Computed properties of Ti6InGaO2 (Amm2)

This crystal was built from Ti3GaO (Cmcm; itself a constructed crystal) by replacing 50% of the Ga by In in an ordered pattern.

VASP relaxed the cell in r2SCAN, with PBE PAW potentials (O, Ti_sv, Ga_d, In_d), a 520 eV cutoff, Gaussian smearing of 0.1 eV. That geometry also served for SG4 (VASP). A copy was also relaxed with PBEsol (VASP) and the machine-learned potential MACE-MPA-0.

Computing times, on virtual CPUs of a shared Intel Xeon server
Method | k-points | One run
r2SCAN (VASP) | 11×11×4 | not given
PBEsol (VASP) | 11×11×4 | not given
SG4 (VASP) | 11×11×4 | not given
MACE-MPA-0 | n/a | under 1 s on 1 CPU
PBEsol+DMFT (w2dynamics) | 12×12×4 | 17 min on 16 CPUs
One run is the wall time to compute the 10-atom cell from scratch, at fixed geometry with those k-points, plus any analysis of its bands, orbitals and charges, which differs between methods. DMFT's k-points and times are for primitive cells, which can have fewer atoms, and one run covers its bands and all the iterations of its loop.

SG4 is a GGA for solids, built on the semiclassical atom's expansion to fourth order. The density of states is a broadened average over interpolated bands, and can be 20% or more from the value at the Fermi level itself. The k-mesh alone can make changes of about 3% in the density of states, so its trend here is hardly resolved.

Orthorhombic, Amm2 (No. 38), with a = 8.548 Å, b = 3.076 Å, c = 10.805 Å
O 4c (0.247, 0, 0.0015)
Ti 2b (1/2, 0, 0.0255), 2a (0, 0, 0.9627), 4c (0.270, 0, 0.3752), 4c (0.209, 0, 0.6284)
In 2b (1/2, 0, 0.7481)
Ga 2a (0, 0, 0.2535)

Property | r2SCAN | PBEsol | MACE-MPA-0 | SG4
Formation energy (eV/atom) | −1.367 | −1.345 | −1.269 | n/a
Volume per atom (Å³) | 14.21 | 13.88 | 14.19 | n/a
Bulk modulus (GPa) | n/a | n/a | 147 | n/a
Density of states within 0.4 eV of E_F (states/eV per atom) | 0.63 | 0.67 | n/a | 0.69

It has no band gap in r2SCAN, and the states at the Fermi level are mainly Ti d. Dynamical mean-field theory (PBEsol+DMFT in w2dynamics; U = 4.6 eV and J = 0.57 eV on Ti d; a static U of 8 eV on O p) describes the paramagnet at 600 K. Such results depend on U and J, and some true Mott insulators stay metals. The paramagnet is a Fermi liquid. It has a mass enhancement of 1.3 and no large unscreened d moment.

At 0 K, MACE-MPA-0 finds no imaginary vibration in a supercell of 80 atoms. Its r2SCAN energy of mixing from Ti3GaO and Ti3InO in the Cmcm structure is +12 meV/atom.